Relaxed point defects in TlK5Bi4S10 (R-3m)

Each is one defect in a periodic cell, named by the atoms that it adds and removes. Nearby atoms may have rearranged, and its site needn't be the most stable one. Unless it was free, the lattice is the bulk crystal's, which may come from another functional.

One Bi vacancy (Bi27K35S70Tl7, net moment 1 μB), relaxed in r2SCAN+rVV10:
139
Lattice="-10.2062 -3.5355 0 18.3711 -3.5355 0 2.0412 1.1785 36.6344" pbc="T T T"
Tl -6.135 -3.531 0.02
Tl 2.021 -3.522 0.004
S -0.031 -4.705 1.424
S 8.169 -4.71 1.412
S -2.057 -1.162 1.407
S 6.109 -1.171 1.443
S 4.045 -4.704 1.46
S 12.254 -4.697 1.473
S 2.018 -1.174 1.451
K 6.13 -5.845 3.45
K -0.086 -2.366 3.54
K 12.156 -2.312 3.548
K 10.202 -5.893 3.562
K 8.144 -2.413 3.552
K -4.002 -2.336 3.568
K 4.073 -2.327 3.595
S -2.049 -3.644 5.62
S -6.071 -3.47 5.62
S 1.977 -3.511 5.627
S -0.165 -0.004 5.603
S 6.11 -3.593 5.663
S 10.191 -3.549 5.652
S -2.027 -0.755 5.95
Bi 0.003 -4.698 7.243
Bi 6.143 -0.984 7.182
Bi 8.065 -4.556 7.304
Bi 1.903 -1.371 7.292
Bi 12.145 -4.845 7.421
Bi 4.217 -4.724 7.428
S 10.236 -5.872 8.846
S 4.017 -2.495 8.759
S 0.092 -2.404 8.825
S 8.168 -2.33 8.839
S 6.133 -5.667 8.922
S -4.232 -2.448 8.852
S 12.26 -2.392 8.864
K 14.333 -3.572 10.883
K -2.045 -3.467 10.874
K -0.046 -0.009 10.885
K -6.166 -3.597 10.965
K 2.03 -3.592 10.961
K 10.204 -3.517 10.96
K 6.123 -3.435 10.993
S -0.032 -4.701 13.047
S 4.085 -4.722 13.043
S 8.155 -4.715 13.04
S 12.251 -4.716 13.035
S -2.045 -1.172 13.048
S 2.007 -1.182 13.039
S 6.128 -1.139 13.056
Bi 6.115 -5.881 14.622
Bi 10.188 -5.89 14.619
Bi 4.069 -2.356 14.637
Bi 12.247 -2.359 14.623
Bi -4.097 -2.349 14.626
Bi -0.015 -2.35 14.624
Bi 8.161 -2.34 14.631
S -6.138 -3.536 16.209
S -2.054 -3.536 16.22
S 2.041 -3.532 16.207
S 6.101 -3.525 16.212
S 10.199 -3.532 16.207
S 14.27 -3.515 16.215
S -0.005 0.01 16.214
K -0.007 -4.709 18.31
K 4.07 -4.705 18.316
K 8.152 -4.704 18.309
K 12.234 -4.71 18.31
K -2.054 -1.169 18.309
K 2.029 -1.173 18.311
K 6.11 -1.172 18.314
S 10.193 -5.884 20.421
S 12.235 -2.35 20.422
S -4.095 -2.348 20.421
S -0.013 -2.349 20.42
S 4.069 -2.348 20.423
S 8.153 -2.349 20.421
S 16.318 -2.349 20.422
Bi -2.054 -3.527 22.002
Bi 2.028 -3.528 22.004
Bi 6.111 -3.527 22.004
Bi 10.193 -3.528 22.003
Bi 14.276 -3.528 22.003
Bi -0.013 0.008 22.002
Bi 4.069 0.008 22.004
S 4.069 -4.706 23.589
S 8.151 -4.707 23.589
S 12.234 -4.706 23.589
S -2.055 -1.171 23.589
S 2.028 -1.171 23.589
S 6.11 -1.171 23.589
S 10.192 -1.171 23.589
K 10.192 -5.884 25.688
K -4.096 -2.349 25.688
K -0.014 -2.349 25.688
K 4.068 -2.349 25.688
K 8.151 -2.349 25.688
K 12.233 -2.348 25.688
K 16.316 -2.35 25.688
S -2.055 -3.527 27.798
S 2.027 -3.527 27.799
S 6.11 -3.528 27.798
S 10.192 -3.526 27.798
S 14.274 -3.527 27.798
S -0.013 0.008 27.798
S 4.068 0.008 27.799
Bi 4.068 -4.706 29.379
Bi 8.151 -4.706 29.381
Bi 12.233 -4.706 29.38
Bi -2.055 -1.171 29.38
Bi 2.026 -1.17 29.382
Bi 6.109 -1.171 29.379
Bi 10.191 -1.171 29.381
S 10.192 -5.885 30.968
S 8.151 -2.351 30.966
S -4.097 -2.35 30.964
S -0.016 -2.349 30.967
S 4.068 -2.349 30.965
S 12.233 -2.35 30.965
S 16.316 -2.349 30.965
K -2.063 -3.531 33.065
K 2.028 -3.527 33.063
K 6.105 -3.527 33.064
K 10.196 -3.53 33.069
K 14.276 -3.528 33.06
K -0.019 0.01 33.07
K 4.074 0.008 33.065
S 4.067 -4.713 35.185
S 8.143 -4.693 35.181
S 12.254 -4.708 35.189
S -2.067 -1.175 35.18
S 2.033 -1.169 35.172
S 6.104 -1.179 35.191
S 10.19 -1.167 35.169
Tl 10.2 -5.887 36.611
Tl -0.026 -2.352 36.601
Tl 8.147 -2.343 36.617
Tl 12.243 -2.347 36.622
Tl 16.309 -2.347 36.627
